Relaxed structures from a DFT study of gaseous MoH6; name: molybdenum hexahydride

They can include metastable forms and fragments. An ion may have rearranged or come apart. Learned potentials proposed many of the starting structures.

The neutral form of MoH6 (6 H and 1 Mo atoms, singlet), relaxed in ωB97X-D3(BJ):
7
pbc="F F F"
Mo -0.041 0.005 -0.435
H -0.751 -0.47 0.948
H 0.102 0.945 0.884
H 1.342 -0.85 -0.872
H -0.032 1.664 -0.716
H 0.894 -0.504 0.794
H -1.515 -0.789 -0.604

The cation of MoH6 (6 H and 1 Mo atoms, charge +1, doublet), relaxed in ωB97X-D3(BJ):
7
pbc="F F F"
Mo 0.051 0.131 -0.865
H -1.095 -0.484 0.314
H 0.467 0.995 0.61
H 1.066 -1.149 -0.182
H -0.037 1.569 0.164
H 1.074 -0.501 0.42
H -1.526 -0.561 -0.461

The anion of MoH6 (6 H and 1 Mo atoms, charge -1, doublet), relaxed in ωB97X-D3(BJ):
7
pbc="F F F"
Mo -0.129 0.043 -0.202
H -1.31 -0.319 0.968
H 0.073 0.819 1.285
H 0.854 -1.282 -0.619
H 0.252 1.671 -0.673
H 1.495 0.185 0.242
H -1.234 -1.118 -1
